Relaxed point defects in Bi2WO6 (C2/m)

Each is one defect in a periodic cell, named by the atoms that it adds and removes. Nearby atoms may have rearranged, and its site needn't be the most stable one. Unless it was free, the lattice is the bulk crystal's, which may come from another functional.

Bi in place of one O atom (Bi17O47W8, charge +1), loosely relaxed in r2SCAN:
72
Lattice="-8.1037 -5.7141 -0.0056 -6.3703 1.9047 -8.0675 1.7334 -7.6188 -8.0618" pbc="T T T"
O -9.019 -9.417 -15.351
O -12.009 -9.816 -14.868
O -6.604 -7.923 -14.851
O -5.734 -5.726 -13.657
W -5.227 -3.95 -13.711
W -5.264 -7.767 -13.635
Bi -10.304 -11.919 -13.156
Bi -8.359 -9.542 -13.201
O -9.616 -7.638 -13.215
Bi -8.232 -5.816 -12.897
O -6.783 -7.791 -12.249
O -6.817 -3.682 -12.098
O -4.382 -3.979 -11.954
O -4.421 -7.448 -11.885
Bi -10.887 -7.665 -11.28
O -9.706 -9.603 -10.959
O -9.533 -5.825 -11.002
O -5.513 -9.519 -10.558
Bi -3.184 -5.469 -10.585
O -6.117 -5.69 -10.515
O -5.439 -1.86 -10.511
W -5.868 -7.491 -10.436
W -5.899 -3.616 -10.439
O -7.367 -7.857 -9.537
O -7.207 -11.329 -9.445
O -12.422 -5.459 -9.426
O -7.177 -0.175 -9.374
O -4.408 -3.982 -9.349
O -7.253 -3.548 -9.314
O -4.503 -7.512 -9.237
O -10.231 -7.637 -9.099
O -10.047 -3.844 -9.079
O -2.186 -9.413 -9.04
Bi -8.951 -5.82 -8.762
O -1.901 -5.847 -8.805
Bi -0.732 -7.726 -8.719
Bi -8.876 -9.557 -8.583
Bi -8.888 -1.893 -8.626
Bi -11.94 -3.654 -7.994
Bi -3.816 -9.383 -7.53
Bi -3.735 -1.892 -7.499
Bi -3.805 -5.751 -7.325
O -10.494 -5.866 -7.188
O -2.619 -3.763 -7.176
O -2.517 -7.709 -7.013
O -5.511 -3.998 -6.775
O -8.323 -7.986 -6.716
O -5.443 -7.431 -6.691
O -8.384 -3.34 -6.742
O -0.276 -5.258 -6.613
O -5.435 0.404 -6.423
O -7.32 -5.74 -5.774
W -6.84 -7.801 -5.653
W -6.95 -3.931 -5.747
O -6.575 -1.903 -5.508
O -6.488 -9.572 -5.439
O -3.184 -1.941 -5.219
O -3.233 -5.755 -5.142
Bi -1.85 -3.852 -4.984
Bi -9.751 -6.019 -4.928
O -8.491 -3.686 -4.196
O -8.393 -7.91 -4.127
O -6.02 -7.362 -3.963
O -6.05 -3.998 -4.039
Bi -4.472 -5.63 -3.239
Bi -4.369 -1.847 -3.214
O -3.144 -3.714 -3.013
O -2.805 -0.317 -2.831
O -7.834 -5.716 -2.656
W -7.584 -3.668 -2.525
W -7.551 -7.482 -2.417
O -6.039 -4.106 -1.527

Bi in place of one O atom (Bi17O47W8, charge +3), loosely relaxed in r2SCAN:
72
Lattice="-8.1037 -5.7141 -0.0056 -6.3703 1.9047 -8.0675 1.7334 -7.6188 -8.0618" pbc="T T T"
O -9.069 -9.446 -15.258
O -12.009 -9.805 -14.908
O -6.874 -7.894 -14.829
W -5.231 -3.974 -13.752
W -5.453 -7.757 -13.749
O -5.855 -5.7 -13.736
O -9.639 -7.581 -13.218
Bi -8.454 -9.535 -12.988
Bi -8.289 -5.736 -12.877
O -6.82 -7.906 -12.225
O -4.445 -7.261 -12.086
O -4.305 -4.003 -12.062
O -6.734 -3.663 -12.137
Bi -10.884 -7.538 -11.203
O -9.582 -9.415 -10.977
O -9.535 -5.758 -10.92
Bi -2.894 -5.392 -10.795
O -5.394 -9.509 -10.554
O -6.198 -5.704 -10.646
W -5.801 -7.542 -10.476
W -5.87 -3.809 -10.493
O -5.382 -1.903 -10.475
O -4.296 -4.213 -9.514
O -7.177 -11.235 -9.442
O -7.177 -7.804 -9.407
O -4.363 -7.297 -9.415
O -12.448 -5.348 -9.398
O -7.199 -3.557 -9.372
O -7.17 -0.165 -9.356
O -2.153 -9.452 -9.044
O -10.257 -7.533 -8.982
O -10.113 -3.819 -9.027
O -1.924 -5.757 -8.869
Bi -0.807 -7.691 -8.696
Bi -9.022 -5.717 -8.593
Bi -8.912 -1.932 -8.606
Bi -8.816 -9.49 -8.467
Bi -11.999 -3.58 -7.871
Bi -3.768 -9.406 -7.458
Bi -3.784 -5.738 -7.424
Bi -3.714 -1.925 -7.368
O -2.587 -3.783 -7.159
O -2.48 -7.664 -7.054
O -10.666 -5.731 -7.009
O -5.526 -4.012 -6.844
O -8.366 -3.477 -6.786
O -8.309 -7.907 -6.716
O -5.438 -7.442 -6.742
O -0.264 -5.225 -6.668
O -5.776 0.419 -6.737
W -6.912 -3.898 -5.769
W -6.796 -7.807 -5.672
O -7.295 -5.727 -5.631
O -6.675 -1.872 -5.603
O -6.518 -9.565 -5.479
Bi -4.118 0.531 -5.243
O -3.247 -5.79 -5.122
O -3.079 -2.043 -5.144
Bi -1.849 -3.869 -4.968
Bi -9.377 -5.938 -4.489
O -8.495 -3.649 -4.172
O -8.424 -7.87 -4.12
O -6.004 -3.889 -4.057
O -5.999 -7.446 -3.938
Bi -4.49 -5.658 -3.204
Bi -4.366 -1.982 -3.212
O -3.114 -3.777 -2.941
O -2.926 -0.158 -2.873
O -7.904 -5.744 -2.759
W -7.56 -3.691 -2.507
W -7.496 -7.651 -2.352
O -6.061 -4.189 -1.519

Bi in place of one O atom (Bi17O47W8, charge +5), loosely relaxed in r2SCAN:
72
Lattice="-8.1037 -5.7141 -0.0056 -6.3703 1.9047 -8.0675 1.7334 -7.6188 -8.0618" pbc="T T T"
O -9.029 -9.589 -15.147
O -12.013 -9.815 -14.931
O -6.868 -7.79 -14.878
W -5.448 -7.598 -13.814
W -5.22 -3.853 -13.795
O -5.671 -5.725 -13.689
O -9.536 -7.563 -13.198
Bi -8.26 -9.414 -12.884
Bi -8.246 -5.64 -12.922
O -6.773 -7.85 -12.244
O -4.311 -7.629 -12.15
O -4.355 -3.872 -12.109
O -6.822 -3.555 -12.149
Bi -10.844 -7.545 -11.229
O -9.51 -9.514 -11.03
O -9.534 -5.713 -11.018
O -6.02 -5.704 -10.853
Bi -2.95 -5.379 -10.763
O -5.539 -9.502 -10.484
W -5.804 -7.483 -10.459
W -5.873 -3.698 -10.499
O -5.454 -1.92 -10.403
O -4.304 -4.187 -9.515
O -7.248 -11.308 -9.38
O -7.173 -7.642 -9.375
O -4.333 -7.273 -9.437
O -12.427 -5.484 -9.421
O -7.22 -3.754 -9.379
O -7.239 -0.159 -9.385
O -10.186 -7.607 -9.068
O -10.146 -3.827 -9.065
O -2.094 -9.581 -8.912
O -1.958 -5.62 -8.879
Bi -0.881 -7.644 -8.789
Bi -8.947 -5.715 -8.688
Bi -8.943 -1.915 -8.583
Bi -8.853 -9.469 -8.418
Bi -12.018 -3.657 -7.917
Bi -3.799 -1.914 -7.627
Bi -3.771 -5.682 -7.394
Bi -3.722 -9.48 -7.347
O -2.485 -7.624 -7.102
O -2.575 -3.65 -7.077
O -10.669 -5.831 -7.05
O -5.453 -3.925 -6.803
O -8.272 -7.457 -6.659
O -5.294 -7.447 -6.723
O -0.378 -5.352 -6.652
O -8.388 -4.219 -6.66
O -5.638 0.105 -6.706
O -7.066 -1.958 -5.788
O -6.627 -9.528 -5.725
W -6.665 -7.704 -5.652
W -6.813 -3.768 -5.709
O -6.913 -5.754 -5.305
Bi -9.117 -5.882 -5.228
O -3.726 -1.765 -5.168
O -3.207 -5.71 -5.094
Bi -4.047 0.293 -5.04
Bi -1.922 -3.83 -4.821
O -8.325 -7.877 -4.135
O -8.512 -3.717 -4.106
O -5.997 -3.773 -4.01
O -5.865 -7.639 -3.935
Bi -4.53 -5.715 -3.182
Bi -4.594 -2.07 -2.968
O -3.138 -3.783 -2.885
O -3.333 -0.087 -2.865
O -7.762 -5.727 -2.627
W -7.582 -7.527 -2.374
W -7.635 -3.692 -2.435
O -6.062 -4.115 -1.452

Bi in place of one O atom (Bi17O47W8, charge -1), loosely relaxed in r2SCAN:
72
Lattice="-8.1037 -5.7141 -0.0056 -6.3703 1.9047 -8.0675 1.7334 -7.6188 -8.0618" pbc="T T T"
O -12.019 -9.631 -14.938
O -6.887 -7.767 -14.743
W -5.348 -7.788 -13.727
O -5.544 -5.743 -13.741
W -5.208 -3.937 -13.718
Bi -10.317 -11.773 -13.377
O -9.637 -7.677 -13.153
Bi -8.4 -9.609 -13.017
Bi -8.243 -5.87 -12.95
O -6.89 -7.476 -12.122
O -6.772 -3.888 -12.087
O -4.45 -7.582 -12.033
O -4.31 -3.946 -11.974
Bi -10.86 -7.596 -11.214
O -9.49 -5.75 -11.037
O -9.6 -9.528 -10.868
O -6.041 -9.501 -10.757
Bi -3.052 -5.472 -10.724
O -5.679 -1.897 -10.583
W -5.879 -7.542 -10.456
O -5.7 -5.711 -10.38
W -5.844 -3.698 -10.439
O -7.235 -11.545 -9.463
O -4.376 -7.906 -9.448
O -12.353 -5.876 -9.371
O -4.254 -3.792 -9.411
O -7.256 -7.633 -9.333
O -7.211 -3.741 -9.325
O -10.11 -7.621 -9.054
O -10.102 -3.813 -9.116
O -2.069 -9.506 -8.994
O -1.897 -5.752 -8.8
Bi -0.735 -7.686 -8.658
Bi -8.923 -5.686 -8.67
Bi -8.849 -9.492 -8.576
Bi -8.934 -1.889 -8.594
Bi -12.091 -3.555 -8.119
Bi -3.823 -9.433 -7.603
Bi -3.733 -1.845 -7.573
Bi -3.755 -5.681 -7.396
O -10.754 -1.907 -7.28
O -10.496 -5.866 -7.175
O -2.601 -7.639 -7.111
O -2.543 -3.759 -7.145
O -5.516 -3.863 -6.751
O -8.413 -3.73 -6.833
O -5.782 -0.067 -6.842
O -5.447 -7.568 -6.745
O -8.326 -7.953 -6.646
O -0.312 -5.33 -6.573
O -7.095 -5.792 -5.67
W -6.964 -3.952 -5.734
W -6.813 -7.78 -5.627
O -7.051 -1.987 -5.48
O -6.622 -9.58 -5.36
O -3.275 -5.59 -5.197
O -3.201 -1.984 -5.13
Bi -1.829 -3.781 -4.96
Bi -9.874 -5.895 -4.92
O -8.495 -3.948 -4.193
O -8.332 -7.739 -4.063
O -6.035 -3.883 -3.99
O -5.895 -7.471 -3.931
Bi -4.452 -5.614 -3.308
Bi -4.388 -1.839 -3.142
O -3.102 -3.731 -2.926
O -2.903 -0.218 -2.764
W -7.608 -3.68 -2.523
W -7.472 -7.529 -2.377
O -7.305 -5.691 -2.405
O -6.092 -3.511 -1.434
O -0.796 -1.903 -1.321

Bi in place of one O atom (Bi17O47W8, charge +2, atomic moments summing to 0.9 μB), loosely relaxed in r2SCAN:
72
Lattice="-8.1037 -5.7141 -0.0056 -6.3703 1.9047 -8.0675 1.7334 -7.6188 -8.0618" pbc="T T T"
O -9.097 -9.473 -15.271
O -12.017 -9.773 -14.924
O -6.88 -7.907 -14.798
W -5.386 -7.772 -13.754
O -5.832 -5.694 -13.762
W -5.234 -3.958 -13.756
O -9.671 -7.603 -13.216
Bi -8.478 -9.635 -13.031
Bi -8.266 -5.81 -12.87
O -6.835 -7.832 -12.198
O -4.433 -7.286 -12.125
O -4.303 -4.022 -12.056
O -6.727 -3.633 -12.136
Bi -10.866 -7.559 -11.196
O -9.608 -9.429 -10.932
O -9.511 -5.776 -10.919
O -6.205 -5.685 -10.656
Bi -2.897 -5.444 -10.749
O -5.421 -9.481 -10.605
W -5.843 -7.512 -10.509
W -5.855 -3.773 -10.492
O -5.339 -1.917 -10.437
O -4.341 -7.266 -9.485
O -4.277 -4.265 -9.518
O -7.156 -11.222 -9.44
O -7.176 -7.813 -9.39
O -12.38 -5.406 -9.432
O -7.19 -3.568 -9.372
O -7.148 -0.187 -9.341
O -2.167 -9.46 -9.001
O -10.12 -3.804 -9.044
O -10.253 -7.516 -8.945
O -1.921 -5.797 -8.852
Bi -0.772 -7.749 -8.589
Bi -9.03 -5.682 -8.61
Bi -8.934 -1.903 -8.564
Bi -8.843 -9.478 -8.474
Bi -12.069 -3.581 -7.963
Bi -3.797 -9.429 -7.441
Bi -3.787 -5.749 -7.422
Bi -3.737 -1.88 -7.345
O -2.625 -3.771 -7.168
O -2.509 -7.687 -7.031
O -10.678 -5.679 -7.02
O -5.549 -4.024 -6.879
O -5.461 -7.448 -6.762
O -8.393 -3.469 -6.783
O -5.822 0.319 -6.838
O -8.333 -7.945 -6.692
O -0.284 -5.217 -6.653
W -6.924 -3.917 -5.786
W -6.81 -7.798 -5.673
O -7.296 -5.746 -5.671
O -6.672 -1.913 -5.574
O -6.509 -9.566 -5.465
Bi -3.927 0.849 -5.316
O -3.137 -2.006 -5.155
O -3.236 -5.787 -5.117
Bi -1.877 -3.856 -4.976
Bi -9.433 -5.933 -4.419
O -8.503 -3.692 -4.178
O -8.412 -7.908 -4.085
O -6.019 -3.927 -4.077
O -6.003 -7.429 -3.957
Bi -4.482 -5.639 -3.229
Bi -4.362 -1.908 -3.201
O -3.145 -3.738 -2.966
O -7.865 -5.74 -2.697
O -2.802 -0.306 -2.747
W -7.555 -3.658 -2.521
W -7.488 -7.635 -2.353
O -6.024 -4.093 -1.556

Bi in place of one O atom (Bi17O47W8, charge +4, atomic moments summing to 0.7 μB), loosely relaxed in r2SCAN:
72
Lattice="-8.1037 -5.7141 -0.0056 -6.3703 1.9047 -8.0675 1.7334 -7.6188 -8.0618" pbc="T T T"
O -9.063 -9.477 -15.228
O -12.019 -9.783 -14.914
O -6.875 -7.949 -14.769
W -5.418 -7.625 -13.752
O -5.796 -5.691 -13.753
W -5.226 -3.838 -13.767
O -9.581 -7.555 -13.231
Bi -8.325 -9.463 -12.989
Bi -8.249 -5.678 -12.876
O -6.814 -7.874 -12.201
O -4.39 -7.36 -12.099
O -4.339 -4.018 -12.075
O -6.761 -3.546 -12.147
Bi -10.857 -7.564 -11.287
O -9.57 -9.441 -11.042
O -9.526 -5.749 -10.933
Bi -2.882 -5.44 -10.834
O -6.209 -5.708 -10.75
O -5.406 -9.502 -10.507
W -5.818 -7.589 -10.468
W -5.881 -3.876 -10.509
O -5.33 -1.935 -10.42
O -4.363 -7.206 -9.464
O -4.284 -4.255 -9.542
O -7.148 -11.23 -9.364
O -7.171 -7.756 -9.366
O -12.445 -5.297 -9.429
O -7.181 -3.599 -9.363
O -7.157 -0.182 -9.343
O -10.256 -7.577 -9.061
O -2.129 -9.48 -8.982
O -10.118 -3.824 -9.023
O -1.938 -5.75 -8.901
Bi -0.819 -7.685 -8.709
Bi -9.057 -5.735 -8.614
Bi -8.905 -1.94 -8.556
Bi -8.841 -9.48 -8.486
Bi -11.989 -3.623 -7.855
Bi -3.827 -2.008 -7.594
Bi -3.749 -9.43 -7.404
Bi -3.782 -5.745 -7.449
O -2.617 -3.751 -7.183
O -2.464 -7.647 -7.061
O -10.795 -5.808 -7.107
O -5.44 -7.426 -6.766
O -5.526 -3.987 -6.843
O -5.697 0.276 -6.758
O -8.31 -7.931 -6.701
O -8.392 -3.542 -6.745
O -0.326 -5.208 -6.646
W -6.8 -7.709 -5.686
W -6.88 -3.766 -5.747
O -7.251 -5.714 -5.585
O -6.716 -1.866 -5.573
O -6.506 -9.537 -5.488
Bi -3.986 0.285 -5.267
O -3.436 -1.933 -5.227
O -3.21 -5.747 -5.116
Bi -1.913 -3.807 -4.972
Bi -9.246 -5.81 -4.412
O -8.429 -7.842 -4.092
O -8.492 -3.635 -4.105
O -6.014 -3.889 -4.006
O -5.998 -7.465 -3.935
Bi -4.492 -5.702 -3.196
Bi -4.456 -2.067 -3.102
O -3.12 -3.774 -2.942
O -2.971 -0.175 -2.902
O -7.893 -5.72 -2.706
W -7.543 -3.728 -2.429
W -7.487 -7.739 -2.347
O -6.031 -4.165 -1.458

W in place of one O atom (Bi16O47W9, charge +2), loosely relaxed in r2SCAN:
72
Lattice="-8.1037 -5.7141 -0.0056 -6.3703 1.9047 -8.0675 1.7334 -7.6188 -8.0618" pbc="T T T"
O -6.676 -7.722 -15.075
O -11.917 -9.69 -14.82
W -5.455 -7.581 -13.807
O -5.669 -5.653 -13.798
W -5.179 -3.783 -13.699
O -9.658 -7.497 -13.203
Bi -8.586 -10.072 -12.952
Bi -8.264 -5.737 -12.912
O -6.639 -7.732 -12.342
O -4.092 -7.438 -12.203
O -6.784 -3.592 -12.177
O -4.353 -3.999 -11.979
Bi -10.895 -7.59 -11.316
O -9.606 -9.546 -10.994
O -9.525 -5.728 -10.966
Bi -2.905 -5.582 -10.905
O -6.019 -5.724 -10.785
O -5.602 -9.457 -10.725
W -5.846 -7.53 -10.468
W -5.857 -3.74 -10.427
O -5.511 -1.949 -10.429
O -7.267 -7.688 -9.459
O -4.431 -7.458 -9.365
O -7.317 -3.811 -9.414
O -7.162 -11.217 -9.349
O -12.464 -5.667 -9.298
O -4.433 -4.126 -9.334
O -2.098 -9.518 -8.981
O -10.255 -7.551 -9.039
O -10.181 -3.856 -9.043
O -1.934 -5.726 -8.831
Bi -0.853 -7.677 -8.747
Bi -8.983 -5.675 -8.748
Bi -8.979 -1.907 -8.658
Bi -8.901 -9.477 -8.489
Bi -12.07 -3.694 -7.711
Bi -3.851 -1.908 -7.652
Bi -3.767 -5.698 -7.437
Bi -3.776 -9.469 -7.333
O -10.748 -1.919 -7.164
O -2.437 -7.666 -7.08
O -2.62 -3.696 -7.097
O -10.831 -5.77 -6.983
O -5.502 -3.95 -6.807
O -8.163 -7.885 -6.738
O -5.288 -7.539 -6.681
O -0.287 -5.129 -6.592
O -8.468 -4.056 -6.636
O -5.478 0.251 -6.588
O -6.906 -1.901 -5.764
W -6.862 -3.777 -5.714
W -6.729 -7.664 -5.639
O -6.915 -5.784 -5.502
O -6.455 -9.539 -5.387
W -4.1 0.362 -5.172
Bi -9.455 -5.731 -5.139
O -3.175 -5.738 -5.088
O -3.572 -1.511 -5.131
Bi -1.786 -3.886 -4.891
O -8.3 -7.852 -4.125
O -8.504 -3.801 -4.138
O -6.019 -3.838 -4.032
O -5.876 -7.539 -3.831
Bi -4.501 -5.693 -3.199
Bi -4.54 -1.965 -3.03
O -3.117 -3.73 -2.911
O -3.29 -0.065 -2.921
O -7.618 -5.686 -2.516
W -7.521 -7.54 -2.382
W -7.554 -3.693 -2.42
O -6.027 -3.828 -1.449
O -0.89 -2.055 -1.413

W in place of one O atom (Bi16O47W9, charge +4), loosely relaxed in r2SCAN:
72
Lattice="-8.1037 -5.7141 -0.0056 -6.3703 1.9047 -8.0675 1.7334 -7.6188 -8.0618" pbc="T T T"
O -6.602 -7.287 -14.781
O -11.827 -9.331 -14.68
W -5.161 -7.623 -13.72
O -4.726 -5.744 -13.585
W -5.174 -3.79 -13.571
O -9.374 -11.364 -13.124
O -9.544 -7.606 -13.064
Bi -8.197 -5.603 -12.989
Bi -8.103 -9.264 -12.684
O -6.658 -7.416 -12.207
O -4.3 -7.817 -11.953
O -6.581 -3.979 -12.002
O -4.185 -3.743 -11.863
Bi -2.721 -5.673 -11.315
Bi -10.874 -7.647 -11.195
O -6.208 -9.699 -10.961
O -9.539 -9.509 -10.922
O -9.441 -5.629 -10.908
W -5.737 -7.678 -10.476
O -5.669 -1.819 -10.429
W -5.678 -3.885 -10.262
O -5.453 -5.821 -10.2
O -7.353 -7.693 -9.582
O -12.527 -5.13 -9.568
O -4.397 -8.337 -9.454
O -7.164 -3.816 -9.254
O -7.253 -11.352 -9.159
O -4.187 -3.639 -9.247
O -10.117 -7.601 -9.014
O -2.17 -5.708 -9.039
Bi -8.608 -6.044 -8.777
O -10.104 -3.745 -8.779
Bi -8.585 -1.615 -8.837
Bi -8.957 -9.55 -8.654
Bi -0.845 -7.547 -8.501
Bi -13.232 -3.798 -7.679
Bi -3.772 -9.516 -7.369
Bi -3.814 -5.657 -7.438
Bi -3.734 -1.975 -7.36
O -2.622 -7.557 -7.099
O -10.544 -5.667 -6.97
O -2.522 -3.879 -7.025
W -10.467 -3.787 -7.007
O -8.324 -7.581 -6.903
O -10.357 -1.913 -6.915
O -5.401 -7.877 -6.778
O -5.454 -0.221 -6.767
O -5.337 -3.591 -6.678
O -0.322 -6.052 -6.48
O -8.688 -3.957 -6.041
O -6.759 -5.702 -5.882
W -6.868 -7.635 -5.797
W -6.807 -3.796 -5.7
O -7.202 -1.924 -5.702
O -7.116 -9.538 -5.543
O -3.307 -5.69 -5.066
O -3.149 -2.005 -5.063
Bi -1.861 -3.894 -4.822
Bi -9.919 -5.946 -4.636
O -8.439 -7.656 -4.26
O -6.018 -7.491 -4.001
O -6.266 -3.808 -3.971
Bi -4.427 -5.824 -3.058
Bi -4.49 -1.871 -3.001
O -7.991 -5.462 -2.919
O -3.212 -0.061 -2.899
O -2.982 -3.839 -2.81
W -7.53 -7.637 -2.545
W -7.623 -3.787 -2.241
O -0.942 -1.788 -1.518
O -6.161 -3.799 -1.227
O -3.702 -1.923 -0.884

W in place of one O atom (Bi16O47W9, charge +6), loosely relaxed in r2SCAN:
72
Lattice="-8.1037 -5.7141 -0.0056 -6.3703 1.9047 -8.0675 1.7334 -7.6188 -8.0618" pbc="T T T"
O -6.541 -7.28 -14.83
W -5.167 -7.685 -13.749
O -4.801 -5.738 -13.555
W -5.149 -3.874 -13.612
O -9.572 -11.335 -13.3
O -9.534 -7.586 -13.113
Bi -8.244 -5.634 -12.953
Bi -8.059 -9.261 -12.656
O -6.654 -7.415 -12.228
O -4.25 -7.797 -11.986
O -6.576 -3.945 -12.049
O -4.127 -3.758 -11.895
Bi -2.768 -5.693 -11.27
Bi -10.854 -7.663 -11.206
O -9.556 -9.494 -10.908
O -9.391 -5.655 -10.92
O -6.028 -9.549 -10.844
O -5.664 -1.877 -10.622
W -5.677 -7.74 -10.489
O -5.259 -5.779 -10.359
W -5.641 -3.936 -10.346
O -7.529 -11.4 -9.628
O -7.173 -7.506 -9.525
O -12.552 -5.292 -9.497
O -4.317 -8.139 -9.367
O -7.064 -3.887 -9.311
O -4.256 -3.499 -9.235
O -10.087 -7.602 -9.016
O -2.23 -5.69 -9.026
O -10.104 -3.679 -8.782
Bi -8.642 -1.706 -8.81
Bi -8.655 -5.985 -8.728
Bi -8.995 -9.581 -8.644
Bi -0.897 -7.571 -8.577
Bi -13.472 -3.772 -7.952
Bi -3.796 -9.435 -7.396
Bi -3.842 -5.684 -7.402
Bi -3.755 -2.026 -7.407
O -2.638 -7.557 -7.109
O -2.556 -3.866 -7.049
W -10.774 -3.749 -7.023
O -8.296 -7.616 -6.941
O -10.251 -5.508 -6.923
O -10.115 -2.017 -6.857
O -5.433 -7.8 -6.763
O -5.477 -0.168 -6.777
O -5.522 -11.238 -6.704
O -0.25 -5.954 -6.588
O -5.351 -3.527 -6.631
O -7.03 -5.578 -5.948
W -6.911 -7.722 -5.78
O -7.272 -1.954 -5.752
O -7.055 -9.529 -5.477
W -6.724 -3.83 -5.525
O -3.336 -5.702 -5.072
O -3.157 -1.992 -5.045
Bi -1.884 -3.902 -4.817
Bi -9.885 -5.955 -4.611
O -8.449 -3.798 -4.463
O -8.505 -7.678 -4.297
O -6.078 -7.372 -4.035
O -5.891 -3.893 -3.963
Bi -4.401 -5.823 -3.01
Bi -4.433 -1.906 -3.028
O -3.189 -0.07 -2.854
O -7.86 -5.681 -2.807
O -3.006 -3.846 -2.83
W -7.54 -7.705 -2.568
W -7.805 -3.868 -2.552
O -0.913 -1.878 -1.531
O -6.425 -3.9 -1.366
O -3.719 -1.982 -0.849

W in place of one O atom (Bi16O47W9, charge +8), loosely relaxed in r2SCAN:
72
Lattice="-8.1037 -5.7141 -0.0056 -6.3703 1.9047 -8.0675 1.7334 -7.6188 -8.0618" pbc="T T T"
O -6.803 -7.337 -14.877
O -11.88 -9.561 -14.836
W -5.448 -7.592 -13.771
W -5.188 -3.825 -13.794
O -5.245 -5.726 -13.503
O -9.5 -7.618 -13.157
Bi -8.218 -5.619 -12.946
Bi -8.224 -9.456 -12.824
O -4.069 -7.755 -12.202
O -6.639 -7.729 -12.227
O -6.866 -3.646 -12.227
O -4.382 -3.629 -12.078
Bi -10.817 -7.558 -11.274
O -9.518 -9.57 -11.017
O -9.475 -5.69 -11.022
Bi -3.008 -5.404 -10.863
O -5.732 -5.695 -10.828
W -5.934 -3.824 -10.56
O -5.705 -9.466 -10.488
W -5.761 -7.618 -10.389
O -5.857 -1.933 -10.385
O -7.313 -4.001 -9.462
O -4.302 -3.868 -9.492
O -7.201 -11.46 -9.38
O -4.247 -7.396 -9.443
O -12.359 -5.695 -9.443
O -7.147 -7.434 -9.325
O -10.103 -7.685 -9.039
O -10.201 -3.853 -9.027
O -2.062 -5.651 -8.941
O -2.027 -9.674 -8.772
Bi -8.802 -5.738 -8.776
Bi -8.894 -9.56 -8.507
Bi -8.954 -2.061 -8.503
Bi -0.832 -7.566 -8.416
Bi -3.896 -2.272 -7.955
Bi -12.063 -3.679 -7.912
Bi -3.836 -5.811 -7.38
Bi -3.758 -9.589 -7.298
O -2.595 -7.61 -7.05
O -2.552 -3.796 -7.084
O -10.725 -2.095 -6.968
O -5.441 -3.767 -6.855
O -5.445 -7.643 -6.759
O -0.326 -5.979 -6.807
O -8.384 -7.198 -6.664
O -8.338 -4.168 -6.699
O -5.512 0.053 -6.617
O -11.13 -5.235 -6.496
O -7.23 -9.517 -5.854
O -7.215 -1.876 -5.882
W -6.84 -7.679 -5.694
W -6.778 -3.766 -5.716
O -6.756 -5.678 -5.338
O -3.646 -1.901 -5.164
W -4.192 -0.21 -5.186
Bi -9.161 -5.661 -5.127
O -3.223 -5.723 -5.107
Bi -1.931 -3.847 -4.788
O -8.422 -7.651 -4.082
O -8.435 -3.706 -4.122
O -5.953 -7.796 -4.022
O -5.957 -3.611 -4.022
O -3.283 0.629 -3.845
Bi -4.529 -5.834 -3.224
O -3.167 -3.895 -2.838
Bi -4.66 -2.283 -2.68
O -7.358 -5.67 -2.58
W -7.59 -3.839 -2.425
W -7.553 -7.649 -2.343
O -5.935 -3.703 -1.437
O -0.771 -1.732 -1.216

W in place of one O atom (Bi16O47W9, charge +3, atomic moments summing to 0.9 μB), loosely relaxed in r2SCAN:
72
Lattice="-8.1037 -5.7141 -0.0056 -6.3703 1.9047 -8.0675 1.7334 -7.6188 -8.0618" pbc="T T T"
O -6.631 -7.72 -15.082
O -11.973 -9.721 -14.869
W -5.447 -7.591 -13.776
O -5.668 -5.668 -13.731
W -5.194 -3.775 -13.722
O -9.629 -7.541 -13.196
Bi -8.595 -9.963 -12.935
Bi -8.245 -5.723 -12.929
O -6.632 -7.787 -12.318
O -6.776 -3.573 -12.156
O -4.105 -7.506 -12.128
O -4.346 -3.959 -12
Bi -10.903 -7.569 -11.315
O -1.646 -7.68 -10.976
O -9.485 -5.732 -10.982
O -9.602 -9.5 -10.949
Bi -2.904 -5.518 -10.876
O -6 -5.725 -10.799
O -5.512 -9.493 -10.609
W -5.808 -7.504 -10.471
W -5.821 -3.708 -10.449
O -5.465 -1.921 -10.389
O -7.257 -7.693 -9.499
O -7.2 -11.234 -9.382
O -4.379 -4.154 -9.392
O -7.275 -3.803 -9.428
O -4.417 -7.402 -9.339
O -12.556 -5.487 -9.311
O -10.268 -7.477 -9.027
O -10.164 -3.895 -9.043
O -2.098 -9.551 -8.946
Bi -0.865 -7.686 -8.768
Bi -8.894 -5.685 -8.808
O -1.954 -5.719 -8.84
Bi -8.947 -1.917 -8.626
Bi -8.894 -9.472 -8.472
Bi -12.036 -3.695 -7.788
Bi -3.856 -1.91 -7.665
Bi -3.768 -5.712 -7.424
Bi -3.776 -9.47 -7.312
O -2.442 -7.671 -7.091
O -2.621 -3.653 -7.106
O -10.739 -1.929 -7.146
O -10.953 -5.73 -6.873
O -5.473 -3.901 -6.855
O -8.13 -7.854 -6.779
O -5.247 -7.547 -6.661
O -0.309 -5.157 -6.606
O -8.452 -4.031 -6.646
O -5.442 0.299 -6.496
O -6.878 -1.886 -5.774
W -6.717 -7.655 -5.655
W -6.827 -3.772 -5.739
O -6.86 -5.758 -5.522
O -6.46 -9.536 -5.424
Bi -9.424 -5.679 -5.179
O -3.17 -5.757 -5.102
O -3.597 -1.622 -5.077
W -4.079 0.231 -5.075
Bi -1.827 -3.871 -4.868
O -8.321 -7.877 -4.185
O -8.503 -3.734 -4.148
O -6.008 -3.827 -4.033
O -5.916 -7.545 -3.821
Bi -4.504 -5.704 -3.199
Bi -4.563 -2.035 -2.974
O -3.118 -3.784 -2.892
O -7.8 -5.697 -2.638
W -7.588 -7.504 -2.425
W -7.587 -3.686 -2.441
O -6.067 -4.086 -1.468
O -0.949 -2.099 -1.472
